Relaxed point defects in CaSn2O5 (Cmcm)

Each is one defect in a periodic cell, named by the atoms that it adds and removes. Nearby atoms may have rearranged, and its site needn't be the most stable one. Unless it was free, the lattice is the bulk crystal's, which may come from another functional.

Sn in place of one O atom (Ca10O49Sn21, charge +2), loosely relaxed in r2SCAN:
80
Lattice="0 0 -10.7317 0 10.7701 0 9.8646 5.3851 0" pbc="T T T"
O 3.937 3.291 -10.174
O 9.834 8.581 -10.16
O 1.994 8.676 -10.194
O 5.89 8.68 -10.179
Sn 3.957 9.282 -10.209
O 7.84 14.048 -10.219
Sn 1.956 3.935 -10.068
Sn 5.923 3.978 -10.094
Sn 7.853 9.357 -10.075
Sn 9.777 14.94 -10.05
O 2.009 5.858 -9.572
O 5.934 5.915 -9.604
O 7.892 11.277 -9.567
O 3.79 11.237 -9.542
O 1.95 3.142 -8.082
O 5.976 3.338 -8.061
Ca 1.911 7.398 -8.068
Ca 5.812 7.472 -8.075
Ca 9.731 7.457 -8.097
O 7.821 8.636 -8.084
Sn 2.144 10.664 -8.055
Ca 7.925 12.877 -8.073
Ca 4.093 12.969 -8.076
O 3.787 8.83 -8.043
O 0.023 8.598 -7.87
O 0.107 0.475 -6.58
O 3.689 11.242 -6.601
O 7.854 11.301 -6.566
O 1.996 5.886 -6.545
O 5.915 5.913 -6.547
Sn 1.952 3.951 -6.081
Sn 7.87 9.371 -6.086
O 3.927 3.292 -5.985
Sn 5.909 3.979 -6.049
O 5.909 8.681 -5.977
O 9.84 8.671 -6.038
Sn 9.807 14.678 -5.953
O 1.989 8.736 -5.879
Sn 3.98 9.287 -5.935
O 7.844 14.066 -5.874
O 7.879 7.476 -4.868
O 5.864 12.823 -4.864
O 1.946 2.097 -4.831
O 3.945 7.457 -4.788
O 9.852 12.853 -4.773
Sn 1.952 6.793 -4.683
Sn 5.926 6.783 -4.693
Sn 9.842 6.843 -4.747
Sn 3.904 12.235 -4.697
Sn 7.859 12.195 -4.703
O 1.941 4.863 -4.238
O 5.869 4.859 -4.206
O 4.065 10.313 -4.208
O 7.867 10.263 -4.246
O 9.782 15.699 -4.193
O 9.837 7.636 -2.786
Ca 5.914 3.275 -2.709
Ca 1.991 3.366 -2.714
O 1.945 7.509 -2.694
O 5.903 7.498 -2.717
Ca 3.92 8.688 -2.708
Ca 7.816 8.753 -2.729
O 3.913 12.899 -2.706
O 7.879 12.877 -2.701
Ca 9.836 14.112 -2.663
O 5.876 4.848 -1.21
O 1.831 4.872 -1.163
O 3.993 10.299 -1.216
O 7.912 10.268 -1.172
O 9.85 15.806 -1.233
Sn 9.829 6.945 -0.874
Sn 1.916 6.812 -0.681
Sn 5.907 6.773 -0.735
Sn 3.926 12.221 -0.712
Sn 7.893 12.21 -0.68
O 1.951 2.079 -0.583
O 3.938 7.437 -0.634
O 7.859 7.479 -0.593
O 5.88 12.809 -0.569
O 9.848 12.956 -0.545

Sn in place of one O atom (Ca10O49Sn21, charge +4), loosely relaxed in r2SCAN:
80
Lattice="0 0 -10.7317 0 10.7701 0 9.8646 5.3851 0" pbc="T T T"
Sn 0.068 9.422 -10.252
O 0.02 3.314 -10.21
O 3.961 3.339 -10.146
Sn 1.973 4.004 -10.118
O 5.957 8.781 -10.122
Sn 7.952 9.349 -10.114
Sn 3.929 9.387 -10.051
O 1.956 8.698 -10.037
Sn 5.981 3.953 -9.941
O 8.041 14.063 -9.909
O 0.034 0.517 -9.577
O 1.724 5.936 -9.588
O 5.57 5.905 -9.501
O 4.253 11.332 -9.514
O 7.928 11.366 -9.457
Ca 0.021 2.109 -8.051
Ca 3.707 2.195 -8.051
O 1.895 3.438 -8.05
Ca 3.041 6.733 -8.053
Ca 6.135 7.474 -8.051
O 7.953 8.823 -8.051
Ca 6.04 11.151 -8.051
Sn 9.016 12.507 -8.051
O 5.9 13.809 -8.051
O 4.143 8.748 -8.05
O 5.567 5.905 -6.601
O 4.251 11.331 -6.589
O 7.932 11.365 -6.643
O 0.037 0.52 -6.522
O 1.728 5.938 -6.512
Sn 5.982 3.954 -6.163
O 8.046 14.061 -6.205
O 1.955 8.704 -6.058
O 3.962 3.338 -5.956
Sn 1.974 4.005 -5.984
O 5.957 8.78 -5.979
Sn 7.953 9.348 -5.988
Sn 3.929 9.387 -6.049
O 0.021 3.317 -5.889
Sn 0.067 9.425 -5.848
O 3.935 7.543 -4.865
O 5.996 12.939 -4.879
O 2.01 2.115 -4.826
O 7.871 7.505 -4.838
Sn 0.015 1.504 -4.657
Sn 5.895 6.813 -4.723
Sn 1.974 6.854 -4.676
O 0.001 7.539 -4.747
Sn 4.006 12.277 -4.701
Sn 7.91 12.282 -4.682
O 6.244 4.887 -4.346
O 3.829 10.341 -4.254
O 2.129 4.935 -4.182
O 7.917 10.351 -4.243
O 0.018 10.367 -4.097
Ca 2.03 3.343 -2.686
Ca 5.957 3.467 -2.688
O 5.87 7.478 -2.685
O 2 7.563 -2.685
O 9.848 7.63 -2.685
Ca 0.009 8.719 -2.684
Ca 3.949 8.793 -2.685
Ca 7.826 8.758 -2.685
O 4.043 12.944 -2.687
O 7.873 12.945 -2.684
O 0.028 10.366 -1.27
O 2.126 4.934 -1.189
O 3.822 10.34 -1.113
O 7.925 10.352 -1.126
O 6.232 4.886 -1.029
Sn 0.015 1.503 -0.713
Sn 1.974 6.853 -0.693
Sn 4.006 12.277 -0.672
Sn 7.909 12.284 -0.686
Sn 5.894 6.812 -0.649
O 0.002 7.538 -0.621
O 2.01 2.114 -0.545
O 3.935 7.542 -0.504
O 7.871 7.503 -0.532
O 5.993 12.937 -0.494

Sn in place of one O atom (Ca10O49Sn21, charge +6), loosely relaxed in r2SCAN:
80
Lattice="0 0 -10.7317 0 10.7701 0 9.8646 5.3851 0" pbc="T T T"
O 6.139 8.532 -10.45
O 9.696 8.454 -10.289
O 1.951 8.674 -10.208
O 3.915 3.235 -10.138
Sn 3.967 9.294 -10.053
O 7.847 14.046 -10.115
Sn 1.92 3.79 -10.035
Sn 5.862 3.907 -10.018
Sn 9.824 14.721 -9.971
Sn 7.915 9.357 -9.919
O 6.338 5.862 -9.818
O 0.295 0.478 -9.624
O 2.017 5.735 -9.63
O 3.894 11.222 -9.625
O 7.774 11.263 -9.573
O 1.876 3.171 -8.064
Ca 5.967 7.268 -8.074
O 4.041 8.555 -8.11
O 5.845 3.258 -8.013
Ca 2.005 7.337 -8.021
Ca 9.794 7.316 -8.041
O 7.857 8.615 -8.02
Ca 3.888 12.725 -8.007
O 9.858 13.949 -8.013
Ca 7.826 12.803 -7.95
O 9.704 5.854 -6.475
O 2.073 5.721 -6.414
O 5.993 5.824 -6.438
O 7.772 11.125 -6.403
O 3.747 11.201 -6.421
Sn 1.898 3.782 -6.012
Sn 5.836 3.906 -5.979
Sn 7.882 9.189 -5.967
Sn 0.014 9.336 -6.028
Sn 3.984 9.284 -6.017
O 2.006 8.613 -5.935
O 5.912 8.589 -5.876
O 9.82 8.586 -5.921
O 3.877 3.225 -5.835
O 7.859 14.064 -5.83
O 9.856 12.854 -4.816
O 1.924 2.055 -4.719
Sn 1.909 6.783 -4.722
O 3.892 7.42 -4.691
O 7.859 7.42 -4.736
Sn 7.911 12.202 -4.718
O 5.921 12.808 -4.737
Sn 5.895 6.767 -4.626
Sn 9.825 6.78 -4.634
Sn 3.907 12.142 -4.606
O 5.466 4.852 -4.084
O 4.373 10.212 -4.104
O 0.185 10.251 -4.136
O 1.454 4.816 -4.003
O 8.259 10.204 -3.975
Ca 3.352 4.324 -2.686
Ca 3.603 8.68 -2.683
O 7.965 12.703 -2.655
O 4.078 12.927 -2.654
Ca 6.175 14.061 -2.67
Ca 9.835 14.068 -2.663
O 1.845 7.302 -2.636
O 5.842 7.591 -2.625
O 9.716 7.714 -2.567
Sn 9.789 9.728 -2.629
Ca 6.326 9.876 -2.604
O 1.464 4.8 -1.271
O 5.27 4.786 -1.213
O 4.35 10.202 -1.211
O 8.255 10.209 -1.229
O 9.531 15.652 -1.167
Sn 0.232 1.333 -0.751
Sn 5.702 6.702 -0.805
Sn 4.007 12.165 -0.699
O 2.063 2.105 -0.626
Sn 1.861 6.798 -0.595
Sn 7.918 12.24 -0.594
O 5.961 12.848 -0.588
O 3.848 7.447 -0.538
O 9.827 12.88 -0.495

Sn in place of one O atom (Ca10O49Sn21, charge -2), loosely relaxed in r2SCAN:
80
Lattice="0 0 -10.7317 0 10.7701 0 9.8646 5.3851 0" pbc="T T T"
O 1.972 8.702 -10.168
O 7.891 14.085 -10.16
Sn 9.862 14.748 -10.076
O 4.021 3.213 -10.019
Sn 5.937 3.938 -10.041
O 5.84 8.599 -10.014
Sn 3.928 9.325 -10.04
Sn 2.238 4.09 -9.857
Sn 7.628 9.48 -9.862
O 0.016 0.533 -9.585
O 5.885 5.859 -9.54
O 2.439 6.053 -9.526
O 3.97 11.248 -9.549
O 7.401 11.442 -9.526
Ca 0 2.153 -8.114
O 0 8.668 -8.054
O 5.958 3.272 -7.995
Ca 5.843 7.41 -8.002
Ca 1.958 7.491 -8.005
O 3.907 8.662 -7.992
Ca 4.023 12.792 -8.005
Ca 7.908 12.871 -8.009
O 2.062 3.212 -7.876
O 7.807 8.593 -7.876
O 0.001 0.542 -6.604
O 1.918 5.866 -6.514
O 5.801 5.865 -6.507
O 4.063 11.253 -6.506
O 7.95 11.25 -6.516
Sn 0.002 9.375 -6.07
Sn 1.997 3.922 -5.965
Sn 5.955 3.94 -6.013
Sn 3.915 9.329 -6.01
Sn 7.873 9.306 -5.967
O 0.004 3.3 -5.926
O 1.942 8.692 -5.929
O 7.927 14.075 -5.932
O 4.007 3.303 -5.843
O 5.861 8.691 -5.844
Sn 0.001 1.434 -4.755
O 2.014 2.059 -4.828
O 0.001 7.445 -4.788
O 3.89 7.428 -4.808
O 7.855 7.444 -4.832
O 5.981 12.813 -4.811
Sn 1.946 6.781 -4.671
Sn 5.89 6.798 -4.681
Sn 3.981 12.184 -4.68
Sn 7.923 12.163 -4.672
O 6.059 4.866 -4.187
O 0.004 10.247 -4.248
O 3.817 10.252 -4.183
O 1.974 4.856 -4.147
O 7.9 10.239 -4.149
O 9.861 7.471 -2.866
Ca 5.937 3.302 -2.695
O 1.947 7.512 -2.685
O 5.852 7.466 -2.741
Ca 0.001 8.695 -2.691
Ca 3.942 8.681 -2.696
O 4.028 12.858 -2.743
O 7.922 12.89 -2.684
Ca 2.047 3.256 -2.633
Ca 7.82 8.646 -2.632
O 5.825 4.816 -1.156
O 2.597 4.933 -1.187
O 4.047 10.195 -1.158
O 7.249 10.315 -1.196
O 9.842 15.629 -1.191
Sn 0.008 1.428 -0.782
O 2.086 1.835 -0.775
Sn 5.875 6.74 -0.69
Sn 2.056 6.79 -0.692
O 7.789 7.262 -0.729
Sn 3.999 12.118 -0.701
Sn 7.808 12.163 -0.693
O 3.981 7.539 -0.617
O 5.888 12.93 -0.621
Sn 0.003 4.258 -0.55
O 0.001 7.45 -0.479

Sn in place of one O atom (Ca10O49Sn21, charge +3, atomic moments summing to 0.7 μB), loosely relaxed in r2SCAN:
80
Lattice="0 0 -10.7317 0 10.7701 0 9.8646 5.3851 0" pbc="T T T"
O 3.943 3.291 -10.178
O 1.995 8.654 -10.209
O 5.894 8.678 -10.181
Sn 3.969 9.287 -10.225
O 7.86 14.045 -10.205
Sn 1.964 3.932 -10.057
Sn 5.93 3.986 -10.094
O 9.837 8.572 -10.139
Sn 7.854 9.355 -10.063
Sn 9.829 14.685 -10.03
O 2.029 5.86 -9.585
O 5.947 5.922 -9.608
O 7.884 11.279 -9.574
O 3.79 11.241 -9.543
O 1.957 3.147 -8.074
O 5.976 3.353 -8.068
Ca 1.934 7.373 -8.06
Ca 5.806 7.479 -8.078
Ca 9.738 7.493 -8.058
O 7.815 8.643 -8.076
O 3.74 8.874 -8.068
Sn 2.172 10.694 -8.099
Ca 7.885 12.853 -8.059
Ca 4.1 12.984 -8.076
O 0.012 8.62 -7.978
O 0.131 0.461 -6.591
O 5.896 5.924 -6.552
O 3.631 11.243 -6.629
O 7.861 11.299 -6.553
O 1.973 5.884 -6.534
Sn 1.954 3.951 -6.069
Sn 5.914 3.992 -6.053
Sn 7.855 9.372 -6.075
O 3.932 3.293 -5.981
O 5.886 8.691 -5.983
O 9.837 8.675 -6.024
Sn 9.807 14.686 -5.96
O 1.959 8.735 -5.934
Sn 3.956 9.296 -5.944
O 7.858 14.07 -5.908
O 7.872 7.48 -4.878
O 5.873 12.832 -4.874
O 1.944 2.102 -4.83
Sn 9.838 6.848 -4.757
O 3.921 7.476 -4.797
O 9.849 12.878 -4.771
Sn 1.939 6.794 -4.676
Sn 5.911 6.793 -4.699
Sn 7.863 12.197 -4.695
Sn 3.905 12.252 -4.702
O 1.944 4.867 -4.228
O 5.879 4.868 -4.212
O 4.043 10.33 -4.228
O 7.863 10.267 -4.235
O 9.769 15.709 -4.185
O 9.836 7.601 -2.782
Ca 5.914 3.287 -2.715
Ca 1.988 3.354 -2.722
O 1.935 7.524 -2.689
O 5.896 7.501 -2.721
Ca 3.924 8.706 -2.718
Ca 7.815 8.743 -2.735
O 3.918 12.903 -2.706
O 7.891 12.891 -2.692
Ca 9.834 14.149 -2.635
O 1.837 4.845 -1.163
O 5.896 4.85 -1.209
O 7.917 10.245 -1.169
O 3.998 10.313 -1.218
O -0.001 10.415 -1.012
Sn 9.834 6.977 -0.864
Sn 1.95 6.779 -0.707
Sn 5.914 6.777 -0.74
Sn 3.931 12.236 -0.715
Sn 7.875 12.183 -0.695
O 1.95 2.073 -0.57
O 3.945 7.447 -0.639
O 7.869 7.473 -0.586
O 5.89 12.822 -0.559
O 9.855 12.9 -0.551

Sn in place of one O atom (Ca10O49Sn21, charge +5, atomic moments summing to 0.7 μB), loosely relaxed in r2SCAN:
80
Lattice="0 0 -10.7317 0 10.7701 0 9.8646 5.3851 0" pbc="T T T"
O 6.105 8.542 -10.421
O 9.711 8.471 -10.273
O 1.962 8.672 -10.202
O 3.915 3.236 -10.138
Sn 3.978 9.287 -10.054
O 7.846 14.046 -10.117
Sn 1.918 3.793 -10.032
Sn 5.861 3.907 -10.023
Sn 9.83 14.718 -9.978
Sn 7.908 9.354 -9.92
O 6.32 5.861 -9.799
O 0.264 0.477 -9.613
O 2.023 5.743 -9.616
O 3.914 11.217 -9.623
O 7.782 11.265 -9.56
O 1.886 3.169 -8.051
Ca 5.963 7.277 -8.066
O 4.034 8.557 -8.097
O 5.842 3.258 -8.01
Ca 2.001 7.349 -8.026
Ca 9.797 7.328 -8.034
O 7.853 8.613 -8.011
Ca 3.888 12.726 -8.01
Ca 7.826 12.813 -7.956
O 9.857 13.954 -8.012
O 9.718 5.857 -6.471
O 2.07 5.732 -6.438
O 5.978 5.825 -6.439
O 7.774 11.135 -6.426
O 3.755 11.204 -6.423
Sn 1.9 3.793 -6.008
Sn 5.835 3.907 -5.979
Sn 7.88 9.197 -5.965
Sn 0.011 9.337 -6.024
Sn 3.982 9.285 -6.018
O 2.004 8.622 -5.93
O 5.909 8.594 -5.879
O 9.82 8.594 -5.914
O 3.88 3.229 -5.836
O 7.855 14.069 -5.831
O 7.857 7.407 -4.753
O 9.853 12.846 -4.831
O 1.927 2.044 -4.726
Sn 1.91 6.777 -4.732
O 3.894 7.418 -4.698
Sn 7.907 12.193 -4.726
O 5.918 12.806 -4.74
Sn 5.898 6.773 -4.626
Sn 9.826 6.781 -4.622
Sn 3.903 12.145 -4.606
O 5.473 4.854 -4.084
O 0.171 10.241 -4.136
O 4.363 10.214 -4.104
O 1.497 4.812 -4.026
O 8.217 10.202 -3.998
Ca 3.363 4.336 -2.684
Ca 3.605 8.671 -2.684
O 7.961 12.701 -2.658
O 4.078 12.933 -2.658
Ca 9.838 14.048 -2.666
Ca 6.175 14.055 -2.67
O 1.849 7.3 -2.644
O 5.84 7.602 -2.633
O 9.715 7.698 -2.579
Sn 9.79 9.732 -2.635
Ca 6.319 9.889 -2.602
O 1.505 4.793 -1.259
O 5.291 4.792 -1.216
O 4.339 10.206 -1.217
O 8.228 10.202 -1.217
O 9.564 15.627 -1.162
Sn 5.726 6.712 -0.803
Sn 0.206 1.335 -0.745
Sn 3.997 12.165 -0.7
O 2.055 2.076 -0.614
Sn 1.87 6.787 -0.595
O 3.855 7.437 -0.556
Sn 7.916 12.23 -0.591
O 5.955 12.845 -0.589
O 9.832 12.87 -0.487

Sn in place of one Ca atom (Ca9O50Sn21, charge +2), loosely relaxed in r2SCAN:
80
Lattice="0 0 -10.7317 0 10.7701 0 9.8646 5.3851 0" pbc="T T T"
O 3.932 3.312 -10.146
Sn 1.989 3.975 -10.096
O 1.962 8.715 -10.143
O 5.934 8.699 -10.145
Sn 7.878 9.361 -10.095
O 7.903 14.101 -10.143
O 0.001 3.28 -9.983
Sn 5.92 3.975 -10.049
Sn 0 9.369 -10.015
Sn 3.944 9.36 -10.049
O 1.993 5.882 -9.552
O 5.949 5.911 -9.57
O 3.901 11.295 -9.57
O 7.859 11.268 -9.552
O 9.861 6.038 -9.464
Sn 0.002 2.108 -8.049
O 1.822 3.087 -8.048
O 5.91 3.284 -8.049
Ca 1.989 7.465 -8.049
Ca 5.906 7.453 -8.048
O 8.045 8.471 -8.049
O 0.001 8.706 -8.049
O 3.954 8.667 -8.049
Ca 3.958 12.838 -8.049
Ca 7.874 12.852 -8.048
O 0 0.653 -6.634
O 2.003 5.882 -6.545
O 5.962 5.911 -6.527
O 3.916 11.295 -6.528
O 7.874 11.268 -6.546
O 0 3.28 -6.112
Sn -0.001 9.37 -6.082
O 3.932 3.312 -5.952
Sn 1.988 3.975 -6.002
Sn 5.92 3.976 -6.048
O 1.96 8.715 -5.956
O 5.932 8.699 -5.952
Sn 3.943 9.359 -6.049
Sn 7.877 9.361 -6.001
O 7.902 14.101 -5.954
O 1.951 2.119 -4.809
O 0 7.517 -4.819
O 3.939 7.484 -4.82
O 7.915 7.506 -4.807
O 5.926 12.869 -4.82
Sn 0.001 1.474 -4.68
Sn 1.959 6.832 -4.69
Sn 5.911 6.813 -4.685
Sn 3.955 12.195 -4.685
Sn 7.905 12.218 -4.691
O 9.863 15.695 -4.291
O 1.871 4.897 -4.191
O 5.897 4.881 -4.2
O 3.952 10.264 -4.2
O 7.981 10.283 -4.19
O 0.001 2.129 -2.683
Ca 1.989 3.333 -2.683
Ca 5.92 3.313 -2.683
O 1.952 7.53 -2.683
O 5.926 7.508 -2.683
Ca 3.944 8.697 -2.683
Ca 7.878 8.719 -2.682
Ca -0.001 8.761 -2.683
O 3.939 12.89 -2.683
O 7.91 12.914 -2.683
O 1.884 4.897 -1.176
O 5.911 4.881 -1.166
O 3.968 10.263 -1.166
O 7.998 10.283 -1.175
O 0.003 10.309 -1.075
Sn 0.001 1.473 -0.687
Sn 1.959 6.832 -0.675
Sn 5.911 6.813 -0.681
Sn 3.955 12.194 -0.681
Sn 7.905 12.217 -0.675
O 1.951 2.119 -0.558
O 7.915 7.505 -0.557
O 0 7.516 -0.546
O 3.938 7.484 -0.546
O 5.925 12.869 -0.546

One interstitial Ga atom (Ca10GaO50Sn20, charge +3), loosely relaxed in r2SCAN:
81
Lattice="0 0 -10.7317 0 10.7701 0 9.8646 5.3851 0" pbc="T T T"
O 1.974 8.599 -10.178
O 5.883 8.704 -10.189
O 7.93 14.088 -10.189
O 3.97 3.25 -10.089
Sn 1.975 3.87 -10.057
Sn 5.974 3.997 -10.078
O 9.844 8.634 -10.089
Sn 0.043 9.293 -10.059
Sn 3.907 9.293 -10.06
Sn 7.84 9.383 -10.076
O 6.004 5.924 -9.583
O 7.794 11.309 -9.582
O 1.967 5.783 -9.544
O 0.519 0.453 -9.414
O 3.431 11.225 -9.415
O 1.975 2.724 -8.057
O 6.074 3.369 -8.056
Ca 1.974 7.352 -8.056
Ca 5.841 7.467 -8.057
Ca 9.495 7.467 -8.056
O 0.06 8.655 -8.056
O 3.889 8.658 -8.056
O 7.74 8.753 -8.056
Ga 1.975 11.429 -8.056
Ca 4.318 12.856 -8.056
Ca 7.97 12.852 -8.057
O 0.519 0.454 -6.697
O 3.43 11.225 -6.699
O 1.989 5.783 -6.568
O 6.022 5.925 -6.53
O 7.812 11.309 -6.531
Sn 1.974 3.871 -6.054
Sn 0.042 9.293 -6.053
Sn 3.906 9.294 -6.053
O 3.968 3.251 -6.022
Sn 5.974 3.999 -6.035
O 9.844 8.634 -6.023
Sn 7.84 9.383 -6.035
O 1.975 8.6 -5.936
O 5.883 8.704 -5.926
O 7.93 14.088 -5.924
O 7.915 7.454 -4.878
O 5.9 12.836 -4.882
O 1.975 2.107 -4.783
O 0.012 7.462 -4.796
O 3.938 7.462 -4.795
Sn 0.023 1.468 -4.709
Sn 1.975 6.749 -4.68
Sn 5.917 6.814 -4.679
Sn 3.927 12.24 -4.709
Sn 7.898 12.198 -4.68
O 4.027 10.311 -4.307
O 9.782 15.695 -4.307
O 1.958 4.822 -4.227
O 5.856 4.875 -4.201
O 7.942 10.26 -4.199
O 0.009 2.088 -2.69
Ca 1.974 3.31 -2.691
Ca 5.902 3.306 -2.691
O 1.974 7.51 -2.691
O 5.929 7.53 -2.691
Ca 7.913 8.691 -2.69
Ca 3.952 8.75 -2.691
O 3.939 12.859 -2.691
O 7.884 12.914 -2.691
Ca 9.861 14.135 -2.69
O 1.983 4.821 -1.154
O 5.87 4.875 -1.181
O 7.958 10.259 -1.18
O 4.03 10.311 -1.074
O 9.785 15.695 -1.074
Sn 0.022 1.468 -0.671
Sn 1.974 6.748 -0.701
Sn 5.916 6.814 -0.702
Sn 3.926 12.239 -0.671
Sn 7.896 12.198 -0.701
O 1.974 2.107 -0.597
O 0.011 7.461 -0.585
O 3.937 7.462 -0.585
O 7.914 7.451 -0.499
O 5.899 12.837 -0.502

Ga in place of one Ca atom (Ca9GaO50Sn20, charge +1), loosely relaxed in r2SCAN:
80
Lattice="0 0 -10.7317 0 10.7701 0 9.8646 5.3851 0" pbc="T T T"
O 0.003 3.297 -10.206
O 3.913 3.3 -10.116
Sn 1.949 3.943 -10.083
O 1.964 8.715 -10.137
O 5.956 8.684 -10.116
Sn 7.921 9.328 -10.081
O 7.905 14.1 -10.138
Sn 5.905 3.951 -10.04
Sn 3.965 9.334 -10.038
Sn 0.002 9.411 -10.001
O 5.924 5.887 -9.56
O 3.936 11.271 -9.562
O 0 0.68 -9.454
O 1.953 5.862 -9.55
O 7.912 11.248 -9.549
O 1.668 3.034 -8.05
O 5.891 3.234 -8.052
Ca 1.986 7.45 -8.051
O 8.2 8.419 -8.052
O 3.978 8.616 -8.05
O 0.003 8.705 -8.051
Ca 3.869 12.831 -8.052
Ca 7.882 12.837 -8.051
Ga 0.001 1.982 -8.049
Ca 5.999 7.446 -8.05
O 0 0.679 -6.647
O 1.959 5.862 -6.552
O 7.916 11.249 -6.553
O 5.933 5.886 -6.539
O 3.941 11.271 -6.541
Sn 5.904 3.949 -6.064
Sn 3.964 9.335 -6.063
Sn 0.002 9.411 -6.101
O 3.912 3.299 -5.986
Sn 1.948 3.942 -6.022
O 1.963 8.715 -5.965
O 5.956 8.685 -5.985
Sn 7.92 9.33 -6.02
O 7.905 14.099 -5.964
O 0 3.293 -5.903
O 1.986 2.081 -4.791
O 0.002 7.516 -4.817
O 3.941 7.474 -4.837
O 7.882 7.467 -4.79
O 5.928 12.858 -4.837
Sn 0.002 1.49 -4.699
Sn 1.956 6.817 -4.702
Sn 5.908 6.789 -4.694
Sn 3.961 12.173 -4.695
Sn 7.912 12.201 -4.703
O 0.001 10.318 -4.293
O 1.947 4.886 -4.198
O 5.88 4.854 -4.213
O 3.982 10.238 -4.212
O 7.914 10.271 -4.195
O 0.002 2.133 -2.685
Ca 2.004 3.313 -2.686
Ca 5.927 3.295 -2.686
O 1.952 7.522 -2.685
O 5.905 7.476 -2.684
Ca 3.943 8.68 -2.685
Ca 7.866 8.699 -2.684
Ca 0.001 8.765 -2.685
O 3.965 12.863 -2.686
O 7.915 12.905 -2.685
O 1.959 4.887 -1.175
O 5.888 4.854 -1.16
O 3.989 10.238 -1.158
O 7.917 10.272 -1.173
O 0.005 10.318 -1.077
Sn 0.002 1.49 -0.669
Sn 1.956 6.817 -0.668
Sn 5.909 6.787 -0.675
Sn 3.96 12.172 -0.677
Sn 7.912 12.202 -0.667
O 1.987 2.081 -0.581
O 0.002 7.516 -0.552
O 7.882 7.466 -0.579
O 3.941 7.473 -0.533
O 5.927 12.86 -0.533
